Relaxed structures: P42/mnm IrO2(100) on Pnma NdScO3(100)

3 cells of IrO2(100) on 1 of NdScO3(100), with [01-1] along [001]; the film is strained by +3.4% and +1.8% in the plane and −3.3% along its normal. The learned potential PET-MAD placed the film on the substrate, for up to three pairs of terminations. DFT then relaxed up to 6 Å on each side of the interface, with the rest of the substrate held and the rest of the film rigid, and the same atoms of each slab alone.

The interface (18 Ir, 14 Nd, 78 O and 14 Sc atoms), relaxed in r2SCAN+rVV10:
124
Lattice="5.5714 0 0 0 8.0038 0 0 0 46.08" pbc="T T F"
O 3.626 0.116 6.673
O 3.626 3.89 6.673
O 0.483 2.003 7.282
Nd 2.861 6.007 7.356
Sc 5.404 0.096 7.619
Sc 5.404 3.91 7.618
O 5.21 6.005 7.634
Nd 2.752 2.006 7.747
O 1.609 4.393 8.744
O 1.608 7.613 8.746
O 4.474 0.385 9.354
O 4.472 3.614 9.352
Nd 0.096 6.004 10.141
O 2.223 2.002 10.256
Sc 2.748 0.015 10.467
Sc 2.747 3.989 10.468
O 3.317 6.004 10.599
Nd 5.493 2.002 10.806
O 1.1 4.459 11.659
O 1.1 7.546 11.659
O 3.886 0.458 12.249
O 3.886 3.544 12.249
Nd 2.701 6.003 13.076
O 0.606 2.001 13.171
Sc 0 0 13.403
Sc 0 4.002 13.403
O 4.965 6.003 13.636
Nd 2.87 2.001 13.731
O 1.685 4.459 14.557
O 1.685 7.546 14.557
O 4.471 0.458 15.147
O 4.471 3.544 15.147
Nd 0.084 6.003 15.973
O 2.179 2.001 16.069
Sc 2.786 0 16.301
Sc 2.786 4.002 16.301
O 3.392 6.003 16.534
Nd 5.487 2.001 16.629
O 1.1 4.459 17.455
O 1.1 7.546 17.455
O 3.886 0.458 18.045
O 3.886 3.544 18.045
Nd 2.701 6.003 18.871
O 0.606 2.001 18.967
Sc 0 0 19.199
Sc 0 4.002 19.199
O 4.965 6.003 19.431
Nd 2.87 2.001 19.527
O 1.685 4.459 20.353
O 1.685 7.546 20.353
O 4.449 0.499 20.844
O 4.516 3.641 20.958
O 2.283 1.993 21.823
Nd 0.026 5.862 21.922
Sc 2.858 0.011 22.062
Sc 2.786 3.994 22.052
Nd 5.536 2.005 22.297
O 3.222 6.004 22.32
O 1.097 4.028 23.198
O 4.231 0.581 23.543
O 1.492 0.091 23.686
O 3.924 3.58 23.773
O 5.255 6.025 24.335
Nd 2.856 5.994 24.742
Nd 2.738 1.912 24.81
Sc 0.005 4.083 24.976
Sc 5.513 7.928 25.13
O 5.536 2.018 25.686
O 1.791 4.412 25.953
O 3.72 7.655 25.993
O 1.2 7.134 26.609
O 4.737 4.554 26.78
O 2.862 1.916 27.006
Ir 2.756 0.035 27.635
Ir 4.626 2.672 27.566
Ir 0.913 5.31 27.55
O 2.577 6.139 28.328
O 4.419 0.831 28.403
O 0.709 3.491 28.353
O 5.351 6.179 28.916
O 1.603 0.803 28.99
O 3.515 3.476 28.964
Ir 1.828 2.672 29.73
Ir 3.696 5.336 29.712
Ir 5.539 8.002 29.746
O 2.057 4.507 30.533
O 3.9 7.162 30.537
O 0.196 1.84 30.557
O 2.972 1.838 31.084
O 4.837 4.511 31.076
O 1.119 7.168 31.085
Ir 2.756 0 31.893
Ir 4.61 2.674 31.894
Ir 0.901 5.337 31.892
O 4.396 0.832 32.696
O 0.682 3.5 32.696
O 2.539 6.168 32.696
O 1.61 0.836 33.249
O 3.467 3.504 33.249
O 5.324 6.172 33.249
Ir 5.538 0.012 34.054
Ir 1.824 2.68 34.054
Ir 3.681 5.348 34.054
O 0.196 1.84 34.898
O 2.053 4.508 34.898
O 3.91 7.176 34.898
O 2.989 1.836 35.379
O 4.846 4.504 35.379
O 1.132 7.172 35.379
Ir 2.75 0.014 36.231
Ir 4.607 2.682 36.231
Ir 0.893 5.35 36.231
O 4.335 0.883 37.12
O 0.621 3.551 37.12
O 2.478 6.219 37.12
O 1.602 0.839 37.556
O 3.459 3.507 37.556
O 5.316 6.175 37.556
Ir 5.503 0.032 38.372
Ir 1.788 2.7 38.372
Ir 3.645 5.368 38.372
O 0.401 1.695 39.33
O 2.258 4.363 39.33
O 4.115 7.031 39.33

The strained slab of P42/mnm IrO2(100) alone (18 Ir and 36 O atoms), relaxed in r2SCAN+rVV10:
54
Lattice="5.5714 0 0 0 8.0038 0 0 0 25.92" pbc="T T F"
O 3.069 1.735 6.668
O 4.926 4.403 6.668
O 1.212 7.071 6.668
Ir 2.694 0.008 7.571
Ir 4.551 2.676 7.571
Ir 0.836 5.344 7.571
O 4.373 0.817 8.364
O 0.659 3.485 8.365
O 2.516 6.153 8.365
O 1.559 0.845 8.873
O 3.416 3.513 8.873
O 5.273 6.181 8.873
Ir 5.511 0 9.714
Ir 1.797 2.668 9.714
Ir 3.654 5.336 9.714
O 0.177 1.825 10.547
O 2.034 4.493 10.547
O 3.891 7.161 10.547
O 2.968 1.822 11.052
O 4.825 4.49 11.052
O 1.111 7.158 11.052
Ir 4.593 2.663 11.883
Ir 0.878 5.331 11.883
Ir 2.735 7.998 11.883
O 4.377 0.825 12.686
O 0.662 3.493 12.686
O 2.519 6.161 12.686
O 1.59 0.829 13.239
O 3.447 3.497 13.239
O 5.304 6.165 13.239
Ir 5.518 0.005 14.045
Ir 1.804 2.673 14.045
Ir 3.661 5.341 14.045
O 0.176 1.833 14.889
O 2.033 4.5 14.889
O 3.89 7.168 14.889
O 2.969 1.829 15.37
O 4.827 4.497 15.37
O 1.112 7.165 15.37
Ir 2.73 0.007 16.221
Ir 4.587 2.675 16.221
Ir 0.873 5.343 16.221
O 4.315 0.876 17.11
O 0.601 3.544 17.11
O 2.458 6.212 17.11
O 1.582 0.832 17.546
O 3.439 3.5 17.546
O 5.297 6.168 17.546
Ir 5.483 0.025 18.363
Ir 1.768 2.693 18.363
Ir 3.626 5.361 18.363
O 0.381 1.688 19.321
O 2.238 4.356 19.321
O 4.095 7.023 19.321
